Relaxed structures from a DFT study of F on O's site in amorphous In-Ga-Zn oxide (In:Ga:Zn = 1:4:1)

They can include metastable forms and reference structures, such as a clean host or a free molecule. Learned potentials proposed many of the starting structures, and made any amorphous part.

A periodic cell (Ga48In12O102Zn12), relaxed in r2SCAN:
174
Lattice="13.0809 0 0 0 13.0809 0 0 0 13.0809" pbc="T T T"
O 4.406 8.38 0.089
Ga 1.338 10.986 0.175
O 2.147 12.642 0.386
O 8.923 1.9 0.731
O 9.369 8.424 0.666
O 1.441 7.125 0.751
O 3.503 3.64 0.994
Ga 5.025 4.667 1.025
O 0.088 1.725 1.089
O 4.669 11.237 1.143
O 9.274 5.077 1.29
O 7.884 12.745 1.341
O 6.525 3.784 1.423
O 11.938 8.554 1.358
Zn 6.568 11.315 1.431
In 6.716 1.648 1.513
O 12.387 5.867 1.499
Ga 11.304 12.099 1.59
Ga 4.996 7.956 1.735
O 1.87 9.952 1.664
O 0.019 11.814 1.677
Ga 1.224 0.349 1.809
O 6.803 8.26 1.838
Ga 10.913 5.004 2.124
O 4.638 6.139 2.155
Ga 0.309 7.474 2.166
Ga 10.315 9.047 2.153
O 2.85 1.234 2.449
Ga 9.725 1.931 2.425
Ga 2.627 3.032 2.444
O 11.098 3.164 2.428
Ga 3.49 10.574 2.378
O 10.352 10.818 2.511
O 10.492 0.319 2.616
O 0.983 3.783 2.649
Zn 7.899 4.38 2.607
Ga 12.766 2.528 2.938
Zn 8.928 12.14 3.017
O 4.287 9.006 3.119
Zn 0.503 10.363 3.078
O 5.721 0.923 3.21
O 8.218 2.481 3.292
Ga 7.515 8.876 3.392
O 7.354 10.75 3.353
O 0.322 0.874 3.457
O 1.79 6.494 3.504
O 9.288 8.426 3.545
Ga 3.473 5.833 3.559
O 3.035 11.844 3.568
Ga 4.027 0.283 3.704
O 0.176 8.477 3.719
O 10.68 5.528 3.896
O 7.701 5.769 3.893
O 3.225 3.983 3.996
Zn 1.121 4.682 4.439
Zn 9.293 6.737 4.465
Zn 6.888 1.788 4.626
O 5.86 3.61 4.586
O 13.06 11.239 4.748
O 12.672 3.45 4.857
Ga 6.339 5.339 4.934
O 8.345 12.953 4.861
O 4.573 6.328 5
O 6.646 8.351 4.968
Ga 12.95 13.057 4.971
Ga 1.139 7.606 5.084
Ga 7.113 11.508 5.068
In 4.574 8.735 5.191
O 3.833 1.228 5.34
Ga 4.304 2.99 5.327
O 5.408 12.005 5.275
Ga 11.329 4.656 5.361
O 11.332 0.799 5.463
O 2.649 8.46 5.753
O 1.127 5.933 5.942
Ga 9.66 0.438 6.11
O 9.021 7.266 6.313
Ga 0.47 10.435 6.326
O 0.85 0.702 6.386
O 7.827 10.353 6.389
O 6.124 1.737 6.549
O 10.603 3.478 6.548
O 11.651 6.083 6.54
Ga 5.144 0.156 6.609
Ga 7.658 8.503 6.56
O 0.298 8.625 6.693
In 12.437 2.246 6.765
O 3.679 3.988 6.806
O 6.23 5.495 6.756
Ga 4.384 5.694 6.816
O 2.005 11.287 6.838
O 4.897 9.653 7.086
O 9.871 12.04 7.225
O 9.001 1.552 7.44
Ga 0.167 5.683 7.57
Ga 10.316 6.788 7.59
O 0.438 3.831 7.738
Zn 2.152 8.239 7.683
Ga 3.589 10.796 7.693
O 12.439 10.89 7.732
Ga 1.95 13.002 7.715
Ga 8.223 11.476 7.84
O 3.89 12.634 7.817
O 6.893 12.715 7.875
Ga 9.545 3.349 8.047
Ga 7.209 1.549 8.102
O 3.981 6.91 8.059
O 7.072 7.874 8.188
O 11.893 0.904 8.275
In 2.357 3.412 8.332
Ga 11.38 12.219 8.273
O 7.731 3.487 8.437
In 7.433 5.736 8.404
Zn 12.21 9.075 8.368
O 9.497 5.479 8.592
O 1.523 6.598 8.632
O 10.435 8.346 8.572
O 2.041 1.477 8.79
In 5.205 8.566 8.94
O 2.862 9.626 8.967
O 12.202 6.151 9.168
O 8.645 10.54 9.33
O 10.64 3.227 9.551
O 1.583 12.193 9.655
Ga 3.155 6.307 9.763
O 6.49 1.678 9.921
O 3.17 4.44 9.908
O 0.344 8.949 9.865
Ga 9.466 8.986 9.994
O 11.098 12.228 10.09
In 11.308 1.325 10.199
O 6.533 5.26 10.16
Ga 0.434 7.12 10.209
O 5.479 10.08 10.281
Ga 1.53 10.378 10.295
Zn 7.143 3.429 10.393
Ga 1.69 0.79 10.507
In 10.935 5.082 10.46
O 4.592 7.303 10.528
In 7.319 10.664 10.938
O 8.081 8.634 11.135
O 0.075 1.52 11.162
O 2.011 6.767 11.185
O 10.794 9.48 11.226
Ga 6.072 0.513 11.304
O 9.756 1.25 11.532
Ga 5.752 6.258 11.454
Ga 11.454 11.188 11.531
O 4.704 12.378 11.492
O 2.849 1.685 11.618
O 7.656 12.607 11.575
O 9.854 6.38 11.676
O 8.433 3.977 11.778
O 12.488 6.578 11.755
O 0.146 10.968 11.849
In 3.095 3.709 11.934
O 2.487 10.01 11.92
In 4.601 10.368 12.218
O 11.383 3.609 12.307
O 4.698 5.051 12.342
Ga 9.702 2.841 12.415
O 1.063 4.135 12.458
Ga 13.001 2.668 12.619
In 11.059 7.892 12.585
Zn 2.622 8.017 12.557
Ga 8.568 5.569 12.708
Ga 8.953 0.053 12.808
O 7.047 6.641 12.761
Zn 3.8 0.4 12.875
O 5.581 1.409 12.882
O 6.816 10.121 12.938
Ga 0.485 5.767 13.043
O 10.537 12.049 12.962
Ga 7.652 8.457 13.067
